Relaxed structures from a DFT study of H2 adsorbed on Ru(0001) precovered with 1.9 dmbd per nm²

They can include metastable forms and reference structures, such as a clean host or a free molecule. Learned potentials proposed many of the starting structures, and made any amorphous part.

A slab (C18H32Ru100), relaxed in rev-vdW-DF2 with the first 50 atoms held:
150
Lattice="13.5531 0 0 -6.7765 11.7373 0 0 0 25" pbc="T T F"
Ru 0 1.565 6
Ru 2.711 1.565 6
Ru 5.421 1.565 6
Ru 8.132 1.565 6
Ru 10.842 1.565 6
Ru -1.355 3.912 6
Ru 1.355 3.912 6
Ru 4.066 3.912 6
Ru 6.777 3.912 6
Ru 9.487 3.912 6
Ru -2.711 6.26 6
Ru 0 6.26 6
Ru 2.711 6.26 6
Ru 5.421 6.26 6
Ru 8.132 6.26 6
Ru -4.066 8.607 6
Ru -1.355 8.607 6
Ru 1.355 8.607 6
Ru 4.066 8.607 6
Ru 6.776 8.607 6
Ru -5.421 10.955 6
Ru -2.711 10.955 6
Ru 0 10.955 6
Ru 2.711 10.955 6
Ru 5.421 10.955 6
Ru 1.355 0.782 8.138
Ru 4.066 0.782 8.138
Ru 6.777 0.782 8.138
Ru 9.487 0.782 8.138
Ru 12.198 0.782 8.138
Ru 0 3.13 8.138
Ru 2.711 3.13 8.138
Ru 5.421 3.13 8.138
Ru 8.132 3.13 8.138
Ru 10.843 3.13 8.138
Ru -1.355 5.477 8.138
Ru 1.355 5.477 8.138
Ru 4.066 5.477 8.138
Ru 6.777 5.477 8.138
Ru 9.487 5.477 8.138
Ru -2.711 7.825 8.138
Ru 0 7.825 8.138
Ru 2.711 7.825 8.138
Ru 5.421 7.825 8.138
Ru 8.132 7.825 8.138
Ru -4.066 10.172 8.138
Ru -1.355 10.172 8.138
Ru 1.355 10.172 8.138
Ru 4.066 10.172 8.138
Ru 6.777 10.172 8.138
Ru -0.011 1.569 10.274
Ru 2.712 1.561 10.278
Ru 5.416 1.56 10.265
Ru 8.128 1.561 10.283
Ru 10.847 1.567 10.268
Ru -1.361 3.912 10.268
Ru 1.351 3.913 10.283
Ru 4.065 3.9 10.279
Ru 6.767 3.915 10.272
Ru 9.488 3.921 10.266
Ru -2.71 6.258 10.267
Ru 0.008 6.265 10.28
Ru 2.713 6.263 10.267
Ru 5.416 6.262 10.275
Ru 8.143 6.259 10.274
Ru -4.069 8.597 10.268
Ru -1.358 8.623 10.289
Ru 1.353 8.606 10.265
Ru 4.071 8.602 10.267
Ru 6.764 8.594 10.285
Ru -5.43 10.949 10.279
Ru -2.71 10.953 10.263
Ru -0.006 10.959 10.274
Ru 2.711 10.962 10.282
Ru 5.424 10.959 10.269
Ru 6.787 0.778 12.326
Ru 9.481 0.793 12.346
Ru 12.236 0.758 12.329
Ru 0.023 3.134 12.332
Ru 5.43 3.15 12.322
Ru 8.085 3.106 12.337
Ru 2.684 3.162 12.33
Ru 4.068 5.423 12.336
Ru -1.316 5.498 12.327
Ru 1.343 5.456 12.33
Ru 6.773 5.463 12.314
Ru -2.714 7.823 12.318
Ru -0.022 7.804 12.32
Ru 8.144 7.84 12.326
Ru -4.12 10.153 12.346
Ru 1.364 10.191 12.334
Ru 4.055 10.218 12.345
Ru 6.759 10.173 12.327
Ru 1.315 0.784 12.362
Ru 4.057 0.788 12.414
Ru 10.833 3.125 12.407
Ru 2.705 7.83 12.411
Ru 5.449 7.82 12.429
Ru -1.357 10.146 12.418
Ru 9.476 5.507 12.455
C 9.493 2.506 14.123
C 2.84 9.308 14.131
C -4.022 11.689 14.112
H 8.456 2.928 14.321
H 3.725 9.989 14.342
H -4.141 10.583 14.345
H 1.841 0.464 14.503
H 9.524 1.478 14.549
C 10.606 3.367 14.541
C 3 7.909 14.546
H 1.938 9.804 14.55
C 4.01 0.566 14.565
C 10.393 4.82 14.621
H 3.811 5.188 14.615
C 9.102 5.436 14.623
H -1.042 5.456 14.643
C 4.347 7.337 14.627
C 5.548 8.113 14.607
C -1.571 10.051 14.597
C -1.569 11.486 14.664
H 6.681 1.378 14.783
H 8.213 4.839 14.848
H 5.505 9.182 14.838
H -2.497 9.52 14.84
H 9.057 6.451 15.031
H 6.438 7.622 15.012
H -0.687 9.57 15.029
H 3.015 2.406 15.09
H 5.489 5.562 15.119
H -2.226 6.714 15.11
H 0.931 7.752 15.139
H 11.784 1.674 15.176
H 4.78 2.498 15.232
C -2.01 5.638 15.165
C 4.454 5.925 15.154
H 1.805 6.217 15.242
H 0.539 11.487 15.171
C 6.438 0.405 15.251
H -0.888 3.207 15.254
C 3.913 1.836 15.38
C 11.679 2.745 15.409
C 1.904 7.303 15.396
H -1.832 5.368 16.223
H 4.107 5.896 16.205
H 6.259 0.607 16.324
H 3.84 1.6 16.46
H 11.416 2.845 16.481
H 2.097 7.484 16.472
H 8.481 8.039 17.959
H 8.228 8.562 18.435
